Relaxed point defects in Si (Fd-3m)

Each is one defect in a periodic cell, named by the atoms that it adds and removes. Nearby atoms may have rearranged, and its site needn't be the most stable one. Unless it was free, the lattice is the bulk crystal's, which may come from another functional.

Mg in place of one Si atom (MgSi127, charge -2), relaxed in r2SCAN:
128
Lattice="10.8886 -10.8886 0 10.8886 0 10.8886 0 -10.8886 10.8886" pbc="T T T"
Si 7.471 -6.109 2.03
Si 4.779 -3.417 2.03
Si 10.123 -8.755 2.117
Si 2.132 -0.767 2.117
Si 11.599 -12.943 3.416
Si 8.835 -10.177 3.415
Si 6.128 -7.485 3.408
Si 3.403 -4.76 3.408
Si 10.215 -11.561 4.742
Si 12.926 -8.851 4.744
Si 7.474 -8.861 4.776
Si 4.761 -6.128 4.765
Si 10.222 -6.11 4.777
Si 2.027 -3.415 4.777
Si 7.488 -3.399 4.764
Si 4.777 -0.665 4.776
Si 11.574 -15.654 6.128
Si 8.855 -12.921 6.114
Si 14.293 -12.932 6.123
Si 6.123 -10.203 6.128
Si 11.57 -10.207 6.119
Si 3.401 -7.487 6.134
Si 8.845 -7.484 6.123
Si 6.124 -4.764 6.129
Si 10.207 -14.289 7.48
Si 7.488 -11.569 7.48
Si 12.931 -11.568 7.48
Si 4.77 -8.862 7.479
Si 10.209 -8.846 7.48
Si 15.652 -8.844 7.481
Si 2.026 -6.118 7.479
Si 7.487 -6.126 7.49
Si 12.933 -6.125 7.481
Si 4.762 -3.401 7.49
Si 10.222 -3.411 7.477
Si 7.478 -0.665 7.477
Si 11.594 -18.365 8.839
Si 8.852 -15.654 8.848
Si 6.122 -12.924 8.848
Si 11.572 -12.93 8.846
Si 17.02 -12.931 8.85
Si 3.411 -10.183 8.839
Si 8.846 -10.205 8.846
Si 14.293 -10.21 8.846
Si 11.567 -7.484 8.846
Si 8.845 -4.757 8.85
Si 14.291 -15.659 8.85
Si 6.116 -7.485 8.85
Si 2.099 -8.789 10.14
Si 10.148 -0.74 10.133
Si 10.209 -17.025 10.206
Si 7.486 -14.29 10.2
Si 12.929 -14.295 10.207
Si 4.751 -11.568 10.206
Si 10.208 -11.569 10.203
Si 15.658 -11.567 10.207
Si 7.481 -8.848 10.207
Si 12.932 -8.845 10.202
Si 18.389 -8.846 10.206
Si 4.769 -6.119 10.224
Si 10.21 -6.119 10.207
Si 15.653 -6.124 10.201
Si 7.479 -3.409 10.224
Si 12.931 -3.389 10.206
Si 14.294 -18.371 11.539
Si 19.733 -12.933 11.537
Mg 11.565 -21.1 11.609
Si 8.826 -18.352 11.593
Si 6.125 -15.652 11.568
Si 11.566 -15.658 11.569
Si 17.013 -15.652 11.561
Si 3.425 -12.951 11.593
Si 8.847 -12.93 11.569
Si 14.292 -12.93 11.566
Si 6.118 -10.211 11.569
Si 11.569 -10.207 11.568
Si 17.02 -10.204 11.569
Si 8.846 -7.485 11.566
Si 14.292 -7.485 11.569
Si 11.573 -4.757 11.569
Si 12.925 -17.03 12.922
Si 10.207 -14.292 12.928
Si 15.655 -14.291 12.927
Si 7.484 -11.57 12.928
Si 12.932 -11.569 12.928
Si 18.395 -11.561 12.919
Si 4.746 -8.852 12.921
Si 10.207 -8.845 12.928
Si 15.655 -8.844 12.928
Si 7.485 -6.122 12.926
Si 12.932 -6.122 12.928
Si 10.216 -3.383 12.92
Si 14.307 -21.123 14.306
Si 11.542 -18.357 14.307
Si 17.007 -18.382 14.28
Si 8.847 -15.654 14.296
Si 14.284 -15.657 14.28
Si 19.745 -15.644 14.279
Si 6.122 -12.93 14.296
Si 11.568 -12.93 14.292
Si 17.022 -12.92 14.279
Si 8.847 -10.209 14.292
Si 14.292 -10.205 14.292
Si 11.571 -7.485 14.292
Si 15.65 -17.015 15.642
Si 12.932 -14.293 15.649
Si 18.379 -14.286 15.642
Si 15.657 -11.569 15.648
Si 7.483 -8.844 15.649
Si 10.207 -6.12 15.648
Si 10.208 -11.568 15.654
Si 12.93 -8.847 15.654
Si 17.015 -21.1 17.017
Si 14.285 -18.38 17.003
Si 19.742 -18.379 17.014
Si 11.566 -15.65 17.017
Si 17.014 -15.651 17.005
Si 8.847 -12.929 17.022
Si 14.286 -12.923 17.014
Si 11.569 -10.208 17.021
Si 18.376 -17.012 18.368
Si 15.653 -14.289 18.368
Si 12.929 -11.568 18.385
Si 10.209 -8.847 18.385
Si 19.725 -21.121 19.725
Si 17.018 -18.378 19.737
Si 14.288 -15.648 19.737
Si 11.544 -12.941 19.724

Mg in place of one Si atom (MgSi127, atomic moments summing to 0.8 μB), relaxed in r2SCAN:
128
Lattice="10.8886 -10.8886 0 10.8886 0 10.8886 0 -10.8886 10.8886" pbc="T T T"
Si 7.476 -6.113 2.046
Si 4.776 -3.412 2.046
Si 10.058 -8.708 2.193
Si 2.184 -0.829 2.194
Si 11.552 -12.963 3.428
Si 8.812 -10.224 3.43
Si 6.123 -7.488 3.403
Si 3.4 -4.766 3.402
Si 10.21 -11.567 4.774
Si 7.466 -8.849 4.782
Si 12.929 -8.848 4.772
Si 4.76 -6.128 4.766
Si 10.21 -6.108 4.776
Si 2.04 -3.422 4.781
Si 7.491 -3.397 4.766
Si 4.782 -0.678 4.777
Si 11.569 -15.656 6.13
Si 8.845 -12.932 6.127
Si 14.293 -12.93 6.121
Si 6.121 -10.207 6.13
Si 11.57 -10.208 6.133
Si 3.4 -7.489 6.13
Si 8.846 -7.484 6.121
Si 6.126 -4.762 6.121
Si 10.209 -14.293 7.483
Si 7.484 -11.568 7.483
Si 12.935 -11.571 7.485
Si 4.774 -8.851 7.477
Si 10.206 -8.842 7.485
Si 15.655 -8.845 7.483
Si 2.038 -6.116 7.478
Si 7.485 -6.124 7.487
Si 12.932 -6.122 7.483
Si 4.765 -3.403 7.487
Si 10.211 -3.408 7.48
Si 7.479 -0.677 7.479
Si 11.591 -18.362 8.839
Si 8.849 -15.651 8.848
Si 14.292 -15.655 8.848
Si 6.126 -12.929 8.848
Si 11.569 -12.93 8.845
Si 17.017 -12.93 8.848
Si 3.418 -10.185 8.837
Si 8.847 -10.208 8.844
Si 14.293 -10.206 8.845
Si 6.122 -7.485 8.847
Si 11.571 -7.484 8.844
Si 8.847 -4.76 8.848
Si 10.095 -0.791 10.143
Si 10.221 -17.009 10.202
Si 7.487 -14.291 10.208
Si 12.933 -14.288 10.204
Si 4.769 -11.556 10.201
Si 10.209 -11.568 10.205
Si 15.651 -11.57 10.204
Si 18.368 -8.854 10.205
Si 2.136 -8.756 10.154
Si 7.489 -8.844 10.204
Si 12.931 -8.846 10.205
Si 4.787 -6.101 10.211
Si 10.207 -6.126 10.204
Si 15.654 -6.123 10.207
Si 7.462 -3.426 10.211
Si 12.923 -3.408 10.205
Si 14.328 -18.339 11.55
Mg 11.569 -21.097 11.604
Si 8.827 -18.352 11.551
Si 6.126 -15.651 11.566
Si 17.013 -15.653 11.567
Si 11.572 -15.646 11.568
Si 19.695 -12.97 11.562
Si 3.426 -12.949 11.55
Si 8.848 -12.929 11.569
Si 14.292 -12.93 11.57
Si 6.131 -10.205 11.568
Si 11.57 -10.207 11.568
Si 17.007 -10.209 11.569
Si 8.847 -7.484 11.57
Si 14.292 -7.485 11.568
Si 11.568 -4.769 11.569
Si 12.943 -17.004 12.917
Si 10.212 -14.286 12.927
Si 15.654 -14.293 12.927
Si 7.491 -11.565 12.927
Si 12.931 -11.568 12.929
Si 18.362 -11.578 12.923
Si 4.774 -8.834 12.917
Si 10.209 -8.846 12.929
Si 15.65 -8.847 12.928
Si 7.484 -6.122 12.927
Si 12.93 -6.127 12.928
Si 10.199 -3.414 12.922
Si 14.322 -21.078 14.309
Si 17.019 -18.374 14.294
Si 11.588 -18.347 14.308
Si 19.735 -15.659 14.295
Si 8.852 -15.646 14.289
Si 14.291 -15.647 14.294
Si 6.13 -12.925 14.289
Si 11.57 -12.928 14.293
Si 17.006 -12.93 14.295
Si 8.849 -10.207 14.293
Si 14.292 -10.208 14.293
Si 11.57 -7.485 14.293
Si 15.654 -17.012 15.649
Si 18.375 -14.291 15.649
Si 12.93 -14.287 15.655
Si 10.212 -11.564 15.653
Si 15.651 -11.566 15.657
Si 7.49 -8.847 15.656
Si 12.93 -8.847 15.652
Si 10.21 -6.127 15.657
Si 17.017 -21.095 17.017
Si 14.294 -18.371 17.014
Si 19.741 -18.378 17.021
Si 17.014 -15.651 17.013
Si 11.571 -15.648 17.017
Si 8.852 -12.924 17.017
Si 14.287 -12.925 17.021
Si 11.571 -10.206 17.017
Si 18.376 -17.012 18.373
Si 15.654 -14.289 18.373
Si 12.931 -11.559 18.385
Si 10.217 -8.847 18.385
Si 19.725 -21.104 19.727
Si 17.013 -18.373 19.735
Si 14.292 -15.652 19.735
Si 11.562 -12.938 19.728

Mg in place of one Si atom (MgSi127, charge -1, atomic moments summing to 0.4 μB), relaxed in r2SCAN:
128
Lattice="10.8886 -10.8886 0 10.8886 0 10.8886 0 -10.8886 10.8886" pbc="T T T"
Si 7.485 -6.124 2.037
Si 4.765 -3.403 2.038
Si 10.104 -8.74 2.198
Si 2.148 -0.782 2.197
Si 11.565 -12.958 3.434
Si 8.818 -10.212 3.434
Si 6.128 -7.49 3.404
Si 3.398 -4.76 3.404
Si 10.207 -11.57 4.772
Si 7.469 -8.856 4.784
Si 12.935 -8.842 4.773
Si 4.764 -6.125 4.761
Si 10.217 -6.107 4.784
Si 2.032 -3.419 4.784
Si 7.486 -3.403 4.759
Si 4.781 -0.671 4.784
Si 11.569 -15.655 6.131
Si 8.845 -12.932 6.132
Si 14.291 -12.929 6.126
Si 6.122 -10.208 6.131
Si 11.57 -10.207 6.128
Si 3.404 -7.485 6.126
Si 8.847 -7.486 6.126
Si 6.125 -4.764 6.126
Si 10.207 -14.294 7.49
Si 7.483 -11.57 7.49
Si 12.931 -11.568 7.488
Si 4.771 -8.855 7.475
Si 10.209 -8.846 7.488
Si 15.657 -8.844 7.49
Si 2.034 -6.118 7.475
Si 7.486 -6.126 7.489
Si 12.933 -6.12 7.491
Si 4.763 -3.402 7.489
Si 10.215 -3.41 7.474
Si 7.477 -0.673 7.473
Si 11.599 -18.366 8.832
Si 14.292 -15.658 8.848
Si 17.019 -12.932 8.848
Si 3.411 -10.178 8.832
Si 8.845 -10.206 8.85
Si 6.119 -7.484 8.848
Si 8.845 -4.758 8.848
Si 8.85 -15.658 8.855
Si 6.118 -12.926 8.855
Si 11.571 -12.931 8.85
Si 14.294 -10.209 8.85
Si 11.568 -7.483 8.851
Si 2.106 -8.784 10.147
Si 10.142 -0.743 10.143
Si 10.224 -17.024 10.202
Si 7.487 -14.29 10.206
Si 12.932 -14.294 10.207
Si 4.753 -11.553 10.203
Si 10.209 -11.568 10.206
Si 15.657 -11.569 10.207
Si 18.387 -8.862 10.202
Si 7.482 -8.845 10.207
Si 12.931 -8.846 10.206
Si 4.774 -6.114 10.22
Si 10.208 -6.12 10.207
Si 15.652 -6.124 10.206
Si 7.474 -3.414 10.22
Si 12.915 -3.389 10.203
Si 14.304 -18.362 11.537
Si 19.723 -12.942 11.535
Mg 11.567 -21.099 11.601
Si 8.851 -18.378 11.566
Si 6.125 -15.652 11.568
Si 11.57 -15.655 11.571
Si 17.013 -15.652 11.562
Si 3.399 -12.925 11.567
Si 8.848 -12.929 11.571
Si 14.293 -12.931 11.568
Si 6.122 -10.207 11.571
Si 11.569 -10.207 11.57
Si 17.017 -10.208 11.571
Si 8.846 -7.484 11.568
Si 14.291 -7.485 11.571
Si 11.569 -4.76 11.571
Si 12.938 -17.02 12.918
Si 10.21 -14.291 12.928
Si 15.655 -14.292 12.927
Si 7.486 -11.567 12.928
Si 12.932 -11.57 12.928
Si 18.384 -11.574 12.917
Si 4.757 -8.839 12.918
Si 10.207 -8.844 12.928
Si 15.653 -8.847 12.928
Si 7.485 -6.122 12.927
Si 12.929 -6.123 12.928
Si 10.203 -3.392 12.917
Si 14.323 -21.09 14.324
Si 17.011 -18.377 14.287
Si 11.576 -18.343 14.324
Si 8.852 -15.655 14.292
Si 14.289 -15.654 14.287
Si 19.74 -15.647 14.286
Si 6.122 -12.925 14.292
Si 11.569 -12.929 14.293
Si 17.018 -12.925 14.286
Si 8.847 -10.208 14.293
Si 14.291 -10.207 14.293
Si 11.57 -7.485 14.293
Si 15.653 -17.012 15.649
Si 18.376 -14.29 15.649
Si 12.933 -14.291 15.651
Si 10.208 -11.568 15.653
Si 15.654 -11.57 15.651
Si 7.486 -8.844 15.651
Si 12.93 -8.847 15.653
Si 10.206 -6.123 15.651
Si 17.016 -21.095 17.019
Si 14.295 -18.37 17.022
Si 19.742 -18.38 17.018
Si 17.014 -15.651 17.014
Si 11.571 -15.649 17.02
Si 8.845 -12.932 17.013
Si 14.285 -12.923 17.018
Si 11.569 -10.208 17.017
Si 18.378 -17.014 18.373
Si 15.651 -14.288 18.373
Si 12.927 -11.564 18.386
Si 10.212 -8.85 18.386
Si 19.726 -21.126 19.717
Si 17.022 -18.376 19.744
Si 14.289 -15.643 19.744
Si 11.539 -12.938 19.718

Rh in place of one Si atom (RhSi53, charge -1), relaxed in r2SCAN:
54
Lattice="8.1664 -8.1664 0 8.1664 0 8.1664 0 -8.1664 8.1664" pbc="T T T"
Si 7.601 -6.262 1.893
Si 1.912 -0.559 1.893
Si 4.767 -3.4 2.016
Si 8.854 -10.171 3.339
Si 6.16 -7.478 3.342
Si 3.411 -4.753 3.396
Si 7.486 -8.847 4.729
Si 4.79 -6.128 4.726
Si 10.209 -6.125 4.735
Si 2.037 -3.379 4.73
Si 7.494 -3.414 4.741
Si 4.744 -0.674 4.738
Si 6.14 -10.196 6.122
Si 11.565 -10.206 6.114
Si 8.844 -7.486 6.108
Si 6.129 -4.768 6.111
Si 8.908 -12.918 6.165
Si 3.425 -7.422 6.16
Si 7.503 -11.558 7.476
Si 4.778 -8.831 7.474
Si 10.203 -8.844 7.475
Si 7.489 -6.126 7.477
Si 12.916 -6.135 7.479
Si 4.761 -3.407 7.456
Si 10.197 -3.412 7.48
Si 2.17 -6.012 7.595
Si 7.373 -0.775 7.66
Rh 8.857 -15.642 8.561
Si 6.157 -12.96 8.814
Si 3.375 -10.175 8.814
Si 11.651 -12.85 8.882
Si 14.199 -10.297 8.888
Si 8.853 -10.2 8.86
Si 6.135 -7.481 8.86
Si 11.558 -7.492 8.859
Si 8.842 -4.772 8.86
Si 10.223 -11.547 10.225
Si 12.902 -8.864 10.227
Si 7.495 -8.839 10.224
Si 4.789 -6.108 10.224
Si 10.201 -6.132 10.224
Si 7.467 -3.43 10.226
Si 11.531 -15.657 11.508
Si 8.84 -12.973 11.509
Si 14.313 -12.956 11.634
Si 6.119 -10.213 11.567
Si 11.541 -10.187 11.633
Si 8.848 -7.486 11.616
Si 12.93 -11.568 12.949
Si 10.194 -8.823 13.014
Si 7.508 -6.143 13.013
Si 14.285 -15.702 14.345
Si 11.556 -12.941 14.29
Si 8.798 -10.201 14.351

Rh in place of one Si atom (RhSi53, charge -3), relaxed in r2SCAN:
54
Lattice="8.1664 -8.1664 0 8.1664 0 8.1664 0 -8.1664 8.1664" pbc="T T T"
Si 7.664 -6.332 1.971
Si 4.756 -3.41 1.984
Si 1.847 -0.488 1.972
Si 8.861 -10.156 3.373
Si 6.167 -7.474 3.377
Si 3.407 -4.76 3.396
Si 4.769 -6.135 4.729
Si 2.029 -3.397 4.726
Si 7.483 -3.424 4.723
Si 4.744 -0.686 4.724
Si 7.473 -8.859 4.753
Si 10.21 -6.121 4.758
Si 8.912 -12.941 6.125
Si 6.12 -10.216 6.144
Si 11.572 -10.227 6.114
Si 8.841 -7.492 6.126
Si 3.397 -7.421 6.123
Si 6.106 -4.76 6.115
Si 7.498 -11.602 7.471
Si 10.212 -8.865 7.475
Si 4.736 -8.835 7.468
Si 12.945 -6.15 7.467
Si 2.095 -6.083 7.515
Si 7.471 -6.118 7.475
Si 4.756 -3.409 7.498
Si 10.181 -3.381 7.47
Si 7.416 -0.735 7.518
Rh 8.84 -15.659 8.601
Si 11.584 -12.918 8.83
Si 14.263 -10.232 8.83
Si 6.198 -13.023 8.854
Si 8.849 -10.229 8.853
Si 3.314 -10.129 8.855
Si 6.107 -7.483 8.852
Si 11.575 -7.502 8.853
Si 8.83 -4.754 8.854
Si 10.214 -11.598 10.217
Si 7.481 -8.854 10.2
Si 12.945 -8.865 10.219
Si 4.74 -6.117 10.218
Si 10.199 -6.132 10.202
Si 7.47 -3.382 10.217
Si 11.513 -15.672 11.544
Si 8.824 -12.995 11.539
Si 14.306 -12.953 11.585
Si 6.105 -10.227 11.56
Si 11.542 -10.197 11.586
Si 8.84 -7.494 11.587
Si 12.925 -11.575 12.929
Si 10.195 -8.847 12.971
Si 7.486 -6.138 12.97
Si 14.281 -15.73 14.284
Si 11.563 -12.932 14.313
Si 8.768 -10.212 14.288

Rh in place of one Si atom (RhSi53, charge -2, atomic moments summing to 0.4 μB), relaxed in r2SCAN:
54
Lattice="8.1664 -8.1664 0 8.1664 0 8.1664 0 -8.1664 8.1664" pbc="T T T"
Si 7.644 -6.297 1.93
Si 1.879 -0.511 1.93
Si 4.764 -3.401 1.992
Si 8.865 -10.159 3.353
Si 6.168 -7.469 3.357
Si 3.415 -4.751 3.393
Si 7.485 -8.847 4.738
Si 4.786 -6.127 4.726
Si 10.213 -6.119 4.742
Si 2.038 -3.381 4.726
Si 7.491 -3.419 4.728
Si 4.746 -0.676 4.728
Si 8.914 -12.92 6.14
Si 6.135 -10.2 6.13
Si 11.574 -10.213 6.114
Si 8.847 -7.484 6.116
Si 3.418 -7.418 6.138
Si 6.119 -4.758 6.114
Si 7.504 -11.576 7.472
Si 4.761 -8.829 7.47
Si 10.212 -8.849 7.477
Si 7.484 -6.119 7.477
Si 12.935 -6.139 7.472
Si 2.134 -6.044 7.543
Si 4.763 -3.402 7.481
Si 10.193 -3.393 7.474
Si 7.4 -0.75 7.568
Rh 8.852 -15.646 8.572
Si 6.185 -12.991 8.834
Si 11.617 -12.885 8.849
Si 3.344 -10.143 8.834
Si 14.242 -10.253 8.852
Si 8.854 -10.21 8.856
Si 6.124 -7.478 8.855
Si 11.571 -7.492 8.856
Si 8.841 -4.759 8.857
Si 10.225 -11.569 10.219
Si 12.929 -8.86 10.221
Si 7.492 -8.841 10.213
Si 4.768 -6.107 10.22
Si 10.204 -6.128 10.214
Si 7.472 -3.399 10.219
Si 11.527 -15.664 11.524
Si 8.833 -12.978 11.52
Si 14.314 -12.948 11.608
Si 6.114 -10.219 11.558
Si 11.548 -10.188 11.608
Si 8.848 -7.485 11.604
Si 12.931 -11.567 12.939
Si 10.199 -8.831 12.994
Si 7.5 -6.135 12.993
Si 14.281 -15.712 14.308
Si 11.562 -12.934 14.299
Si 8.786 -10.21 14.312

Rh in place of one Si atom (RhSi127, charge +1), relaxed in r2SCAN:
128
Lattice="10.8886 -10.8886 0 10.8886 0 10.8886 0 -10.8886 10.8886" pbc="T T T"
Si 10.206 -8.842 2.033
Si 2.045 -0.683 2.033
Si 7.485 -6.124 2.054
Si 4.764 -3.403 2.054
Si 11.55 -12.93 3.397
Si 8.848 -10.225 3.397
Si 6.12 -7.488 3.402
Si 3.4 -4.769 3.403
Si 10.209 -11.567 4.77
Si 7.485 -8.839 4.763
Si 12.93 -8.848 4.771
Si 4.763 -6.126 4.768
Si 10.198 -6.123 4.763
Si 2.05 -3.404 4.764
Si 7.487 -3.401 4.767
Si 4.765 -0.689 4.763
Si 11.559 -15.655 6.126
Si 8.844 -12.932 6.123
Si 14.293 -12.932 6.128
Si 6.122 -10.216 6.126
Si 11.569 -10.208 6.13
Si 3.398 -7.49 6.126
Si 8.844 -7.484 6.128
Si 6.125 -4.764 6.123
Si 10.207 -14.288 7.483
Si 7.489 -11.569 7.483
Si 12.932 -11.57 7.484
Si 4.757 -8.843 7.49
Si 10.206 -8.844 7.484
Si 15.65 -8.846 7.484
Si 2.046 -6.131 7.49
Si 7.48 -6.121 7.488
Si 12.932 -6.128 7.484
Si 4.768 -3.408 7.488
Si 10.202 -3.397 7.489
Si 7.491 -0.685 7.489
Si 14.289 -15.656 8.849
Si 8.843 -15.648 8.84
Si 6.129 -12.932 8.84
Si 11.569 -12.929 8.845
Si 17.018 -12.929 8.849
Si 8.848 -10.208 8.845
Si 14.29 -10.208 8.845
Si 6.12 -7.488 8.849
Si 11.569 -7.486 8.845
Si 8.847 -4.76 8.849
Si 11.545 -18.385 8.854
Si 3.391 -10.23 8.854
Si 10.209 -16.998 10.203
Si 7.489 -14.287 10.204
Si 12.932 -14.288 10.202
Si 4.777 -11.568 10.203
Si 10.209 -11.568 10.204
Si 15.65 -11.571 10.202
Si 2.013 -8.874 10.229
Si 7.489 -8.845 10.202
Si 12.93 -8.847 10.203
Si 18.36 -8.847 10.203
Si 4.759 -6.129 10.206
Si 10.207 -6.127 10.202
Si 15.649 -6.128 10.204
Si 7.489 -3.399 10.205
Si 12.93 -3.418 10.203
Si 10.233 -0.657 10.222
Si 8.846 -18.372 11.539
Si 3.404 -12.931 11.539
Rh 11.566 -21.1 11.598
Si 14.281 -18.384 11.58
Si 6.125 -15.652 11.554
Si 17.012 -15.653 11.568
Si 11.571 -15.645 11.567
Si 8.849 -12.928 11.567
Si 14.29 -12.928 11.567
Si 19.744 -12.921 11.579
Si 6.132 -10.206 11.567
Si 11.569 -10.208 11.566
Si 17.006 -10.21 11.567
Si 8.849 -7.487 11.567
Si 14.289 -7.487 11.567
Si 11.567 -4.771 11.567
Si 12.933 -17.003 12.925
Si 10.208 -14.288 12.926
Si 15.652 -14.289 12.923
Si 7.489 -11.569 12.926
Si 12.929 -11.568 12.926
Si 18.366 -11.57 12.925
Si 4.773 -8.844 12.925
Si 10.209 -8.847 12.926
Si 15.65 -8.846 12.926
Si 7.487 -6.125 12.923
Si 12.931 -6.127 12.926
Si 10.206 -3.411 12.925
Si 14.291 -21.076 14.286
Si 11.591 -18.374 14.286
Si 17.017 -18.37 14.29
Si 19.731 -15.655 14.29
Si 8.849 -15.646 14.29
Si 14.297 -15.648 14.29
Si 6.13 -12.927 14.29
Si 11.569 -12.928 14.287
Si 17.011 -12.933 14.29
Si 8.849 -10.208 14.287
Si 14.29 -10.207 14.287
Si 11.57 -7.487 14.287
Si 15.653 -17.013 15.647
Si 12.93 -14.288 15.644
Si 18.375 -14.29 15.647
Si 10.208 -11.569 15.647
Si 15.651 -11.566 15.644
Si 7.488 -8.848 15.644
Si 12.931 -8.846 15.646
Si 10.209 -6.126 15.644
Si 17.016 -21.086 17.013
Si 14.294 -18.372 17.012
Si 19.73 -18.369 17.004
Si 17.013 -15.652 17.009
Si 11.581 -15.65 17.013
Si 8.851 -12.926 17.013
Si 14.297 -12.934 17.004
Si 11.569 -10.208 17.004
Si 18.374 -17.012 18.369
Si 15.653 -14.291 18.369
Si 12.933 -11.57 18.357
Si 10.206 -8.844 18.357
Si 19.745 -21.072 19.74
Si 17.01 -18.371 19.728
Si 14.295 -15.656 19.728
Si 11.595 -12.921 19.74

Rh in place of one Si atom (RhSi127, atomic moments summing to 0.5 μB), relaxed in r2SCAN:
128
Lattice="10.8886 -10.8886 0 10.8886 0 10.8886 0 -10.8886 10.8886" pbc="T T T"
Si 10.26 -8.919 1.98
Si 7.499 -6.136 2.037
Si 4.753 -3.39 2.037
Si 1.973 -0.624 1.979
Si 11.558 -12.914 3.375
Si 8.861 -10.218 3.376
Si 6.128 -7.486 3.398
Si 3.403 -4.761 3.398
Si 7.495 -8.85 4.745
Si 10.212 -6.135 4.742
Si 2.039 -3.393 4.745
Si 4.754 -0.677 4.743
Si 10.204 -11.572 4.756
Si 12.932 -8.846 4.756
Si 4.764 -6.125 4.759
Si 7.488 -3.4 4.76
Si 11.571 -15.648 6.119
Si 8.847 -12.93 6.123
Si 14.29 -12.928 6.11
Si 6.13 -10.206 6.118
Si 11.568 -10.209 6.115
Si 3.404 -7.485 6.127
Si 8.849 -7.487 6.11
Si 6.126 -4.762 6.117
Si 10.209 -14.291 7.48
Si 7.486 -11.568 7.48
Si 12.931 -11.57 7.473
Si 4.768 -8.843 7.483
Si 10.208 -8.846 7.473
Si 15.651 -8.847 7.48
Si 2.045 -6.123 7.485
Si 7.489 -6.126 7.475
Si 12.931 -6.126 7.481
Si 4.763 -3.4 7.475
Si 10.207 -3.398 7.492
Si 7.489 -0.682 7.49
Si 8.849 -15.65 8.845
Si 14.295 -15.649 8.844
Si 6.128 -12.929 8.845
Si 11.571 -12.928 8.84
Si 17.013 -12.933 8.845
Si 8.85 -10.207 8.84
Si 14.289 -10.21 8.841
Si 6.128 -7.482 8.844
Si 11.568 -7.488 8.841
Si 8.844 -4.764 8.845
Si 11.578 -18.377 8.865
Si 3.404 -10.198 8.863
Si 10.214 -17.007 10.203
Si 7.491 -14.287 10.205
Si 12.932 -14.288 10.202
Si 4.772 -11.563 10.202
Si 10.21 -11.568 10.202
Si 15.651 -11.569 10.201
Si 18.365 -8.85 10.203
Si 2.105 -8.789 10.25
Si 7.49 -8.846 10.202
Si 12.93 -8.847 10.202
Si 4.787 -6.101 10.201
Si 10.208 -6.126 10.201
Si 15.649 -6.128 10.205
Si 7.467 -3.421 10.203
Si 12.927 -3.411 10.203
Si 10.163 -0.72 10.286
Rh 11.581 -21.084 11.45
Si 8.87 -18.4 11.545
Si 3.379 -12.905 11.545
Si 14.339 -18.328 11.574
Si 6.126 -15.652 11.557
Si 17.015 -15.651 11.566
Si 11.574 -15.649 11.568
Si 19.691 -12.974 11.581
Si 8.851 -12.927 11.57
Si 14.291 -12.929 11.568
Si 6.13 -10.204 11.568
Si 11.569 -10.208 11.567
Si 17.009 -10.212 11.569
Si 8.849 -7.486 11.568
Si 14.289 -7.488 11.57
Si 11.565 -4.768 11.569
Si 12.94 -17.005 12.925
Si 10.211 -14.29 12.928
Si 15.652 -14.292 12.926
Si 7.489 -11.566 12.928
Si 12.93 -11.568 12.93
Si 18.363 -11.578 12.931
Si 4.773 -8.838 12.926
Si 10.21 -8.847 12.929
Si 15.652 -8.848 12.929
Si 7.486 -6.125 12.926
Si 12.929 -6.125 12.928
Si 10.199 -3.413 12.93
Si 14.269 -21.086 14.256
Si 11.581 -18.399 14.255
Si 17.02 -18.373 14.295
Si 8.849 -15.653 14.286
Si 19.734 -15.661 14.297
Si 14.293 -15.646 14.295
Si 6.124 -12.929 14.286
Si 11.569 -12.928 14.294
Si 17.004 -12.932 14.298
Si 8.85 -10.209 14.294
Si 14.29 -10.207 14.294
Si 11.571 -7.487 14.294
Si 15.654 -17.013 15.651
Si 12.931 -14.285 15.655
Si 18.373 -14.292 15.651
Si 10.211 -11.567 15.657
Si 15.647 -11.567 15.658
Si 7.492 -8.847 15.656
Si 12.929 -8.848 15.656
Si 10.21 -6.13 15.658
Si 17.01 -21.096 17.008
Si 14.291 -18.375 17.01
Si 19.742 -18.382 17.027
Si 11.571 -15.655 17.009
Si 17.013 -15.653 17.016
Si 8.848 -12.929 17.017
Si 14.285 -12.923 17.027
Si 11.57 -10.208 17.024
Si 18.376 -17.015 18.376
Si 15.652 -14.289 18.376
Si 12.926 -11.56 18.395
Si 10.217 -8.852 18.395
Si 17.01 -18.375 19.733
Si 14.291 -15.655 19.733
Si 19.746 -21.1 19.763
Si 11.567 -12.916 19.766

In in place of one Si atom (InSi53, charge -1), loosely relaxed in r2SCAN:
54
Lattice="8.1664 -8.1664 0 8.1664 0 8.1664 0 -8.1664 8.1664" pbc="T T T"
Si 4.764 -3.402 2.027
Si 7.419 -6.057 2.103
Si 2.111 -0.745 2.102
Si 8.866 -10.214 3.41
Si 6.118 -7.467 3.41
Si 3.404 -4.762 3.409
Si 7.489 -8.843 4.744
Si 10.207 -6.126 4.747
Si 4.763 -6.138 4.761
Si 2.028 -3.402 4.761
Si 7.501 -3.402 4.761
Si 4.765 -0.664 4.761
Si 8.868 -12.919 6.115
Si 6.129 -10.204 6.124
Si 11.573 -10.21 6.127
Si 3.414 -7.466 6.115
Si 8.847 -7.485 6.121
Si 6.122 -4.761 6.126
Si 2.119 -6.049 7.408
Si 7.413 -0.752 7.41
Si 7.487 -11.577 7.48
Si 4.756 -8.846 7.48
Si 10.208 -8.845 7.48
Si 7.487 -6.124 7.481
Si 12.939 -6.124 7.48
Si 4.765 -3.402 7.498
Si 10.209 -3.392 7.48
In 8.85 -15.649 8.835
Si 11.577 -12.922 8.83
Si 8.845 -10.21 8.847
Si 14.285 -10.213 8.83
Si 6.123 -7.488 8.847
Si 11.573 -7.484 8.847
Si 8.849 -4.759 8.847
Si 6.111 -12.917 8.865
Si 3.417 -10.221 8.866
Si 10.205 -11.579 10.2
Si 7.485 -8.848 10.206
Si 12.943 -8.841 10.199
Si 4.755 -6.128 10.199
Si 10.21 -6.122 10.203
Si 7.49 -3.389 10.199
Si 11.578 -15.668 11.578
Si 8.83 -12.922 11.579
Si 14.295 -12.932 11.562
Si 6.123 -10.209 11.577
Si 11.566 -10.203 11.561
Si 8.848 -7.485 11.572
Si 12.932 -11.567 12.92
Si 10.208 -8.846 12.934
Si 7.487 -6.124 12.933
Si 14.281 -15.67 14.282
Si 11.567 -12.931 14.29
Si 8.828 -10.219 14.281
